Relaxed surfaces of Ga3TeY15S11 (P1)

Miller indices refer to the conventional cell with roughly a = 6.9 Å, b = 10.6 Å, c = 10.6 Å, alpha = 73.4°, beta = 109.1°, gamma = 109.1°. A slab's termination, or an adsorbate's site, needn't be the most stable one. Unless it was free, the lattice is the bulk crystal's, which may come from another functional.

A (122) slab with N added as an adsorbate (Ga9NS33Te3Y45), relaxed in RPBE with the first 59 atoms held:
91
Lattice="12.8066 0 0 6.3929 19.1835 0 0 0 21.3468" pbc="T T F"
Te 7.689 2.569 5.979
Ga 6.414 6.407 6.441
S 14.115 8.937 6.428
Ga 12.812 12.757 6.365
Ga 6.439 19.149 6.382
S 3.834 1.261 6.516
S 11.561 3.858 6.497
S 2.528 5.122 6.475
S 10.277 7.711 6.492
S 5.132 10.239 6.506
S 8.964 11.483 6.504
S 16.692 14.056 6.462
S 7.709 15.308 6.493
Y 14.11 15.297 6.502
S 11.502 16.587 6.476
S 15.376 17.857 6.505
Y 10.361 1.246 6.726
Y 1.296 2.544 6.713
Y 4.998 3.885 6.748
Y 12.823 6.39 6.681
Y 3.86 7.689 6.734
Y 11.518 10.217 6.731
Y 15.389 11.496 6.729
Y 6.432 12.766 6.691
Y 10.241 14.036 6.747
Y 17.954 16.604 6.742
Y 8.972 17.866 6.743
Y 12.738 19.065 6.687
Y 9.055 5.237 6.755
Y 7.691 8.962 6.792
Y 14.112 8.935 9.252
Y 3.861 1.276 9.414
S 10.265 1.35 9.426
S 1.321 2.57 9.366
S 5.1 3.82 9.432
Y 11.54 3.847 9.402
Y 2.567 5.114 9.416
S 8.998 5.097 9.433
Y 6.419 6.374 9.429
Ga 12.82 6.393 9.417
S 3.846 7.686 9.411
Y 10.26 7.654 9.436
Y 5.14 10.229 9.432
S 11.499 10.165 9.419
Y 8.994 11.489 9.428
S 15.406 11.492 9.414
Y 12.744 12.653 9.42
Ga 6.467 12.755 9.421
Y 16.8 14.022 9.409
S 10.233 14.069 9.424
Y 7.696 15.343 9.422
Te 14.098 15.36 9.422
S 17.93 16.611 9.417
Y 11.372 16.692 9.436
S 8.928 17.915 9.421
Y 15.456 18.049 9.427
Y 6.408 19.177 9.418
Ga 12.811 19.178 9.431
S 7.723 8.953 9.482
Y 7.692 2.571 9.404
N 13.214 11.567 11.488
Y 10.264 1.327 12.096
Y 1.309 2.562 12.055
Y 5.13 3.828 12.098
Y 8.98 5.099 12.098
Y 3.907 7.64 12.125
Y 7.696 8.939 12.133
Y 15.255 11.627 12.149
Y 6.402 12.788 12.147
Y 10.105 14.158 12.104
Y 17.94 16.665 12.097
Y 8.951 17.932 12.103
Y 6.396 0.049 12.157
Y 12.771 6.309 12.174
Y 11.551 10.364 12.157
S 3.857 1.309 12.335
S 7.703 2.56 12.328
S 11.529 3.843 12.327
S 2.573 5.069 12.3
S 10.246 7.671 12.317
S 5.132 10.255 12.314
S 8.924 11.522 12.337
S 16.669 14.142 12.344
S 7.643 15.366 12.35
Y 14.123 15.518 12.351
S 11.485 16.7 12.389
S 15.378 17.981 12.378
Ga 0.009 0.029 12.464
Ga 6.429 6.378 12.451
Ga 12.694 13.077 12.727
Te 14.126 8.859 13.37
